Relaxed surfaces of F7Al2Lu2S2 (I4/mmm)

Miller indices refer to the conventional cell with roughly a = 3.7 Å, c = 28.6 Å. A slab's termination, or an adsorbate's site, needn't be the most stable one. Unless it was free, the lattice is the bulk crystal's, which may come from another functional.

A (001) slab (2 Al, 7 F, 2 Lu and 2 S atoms), relaxed in r2SCAN:
13
Lattice="3.6819 0 0 0 3.6819 0 0 0 26.7394" pbc="T T F"
S 0 0 7.248
Lu 1.841 1.841 7.698
F 1.841 1.841 9.794
F 1.841 0 11.583
F 0 1.841 11.583
Al 1.841 1.841 11.583
F 1.841 1.841 13.37
F 1.841 0 15.156
F 0 1.841 15.156
Al 1.841 1.841 15.157
F 1.841 1.841 16.945
Lu 1.841 1.841 19.042
S 0 0 19.491

A (110) slab (8 Al, 28 F, 8 Lu and 8 S atoms), relaxed in r2SCAN:
52
Lattice="5.207 0 0 -2.6035 14.2175 0 0 0 25.654" pbc="T T F"
F 0.366 1.536 7.612
F -2.237 12.681 7.612
S 2.693 5.818 8.761
S 0.089 8.399 8.761
F 0.043 3.571 9.011
Lu 0.091 5.697 9.003
Lu 2.694 8.521 9.003
F 2.646 10.646 9.011
Al 0.065 1.771 9.213
Al 2.668 12.447 9.213
F 0.02 0 9.603
F 3.742 1.893 10.088
F 1.139 12.325 10.088
F 1.284 1.934 10.472
F -1.319 12.284 10.472
F 2.673 0 11.438
S 0.104 5.715 11.509
Lu 2.706 5.75 11.532
Lu 0.103 8.467 11.532
S 2.707 8.502 11.509
Al 2.708 1.807 11.593
Al 0.104 12.411 11.593
F 2.74 3.571 11.694
F 0.137 10.646 11.694
F 4.184 1.678 12.64
F 1.58 12.54 12.64
F 1.58 1.678 13.014
F -1.023 12.54 13.014
F 0.137 3.571 13.96
F 2.74 10.646 13.96
Al 0.104 1.807 14.061
S 2.707 5.715 14.145
Lu 0.103 5.75 14.122
S 0.104 8.502 14.145
Lu 2.706 8.467 14.122
Al 2.708 12.411 14.061
F 0.069 0 14.216
F 3.888 1.934 15.182
F 1.284 12.284 15.182
F 1.139 1.893 15.566
F -1.465 12.325 15.566
F 2.624 0 16.051
Al 2.668 1.771 16.441
Al 0.065 12.447 16.441
F 2.646 3.571 16.643
F 0.043 10.646 16.643
Lu 2.694 5.697 16.651
Lu 0.091 8.521 16.651
S 0.089 5.818 16.893
S 2.693 8.399 16.893
F 2.97 1.536 18.042
F 0.366 12.681 18.042
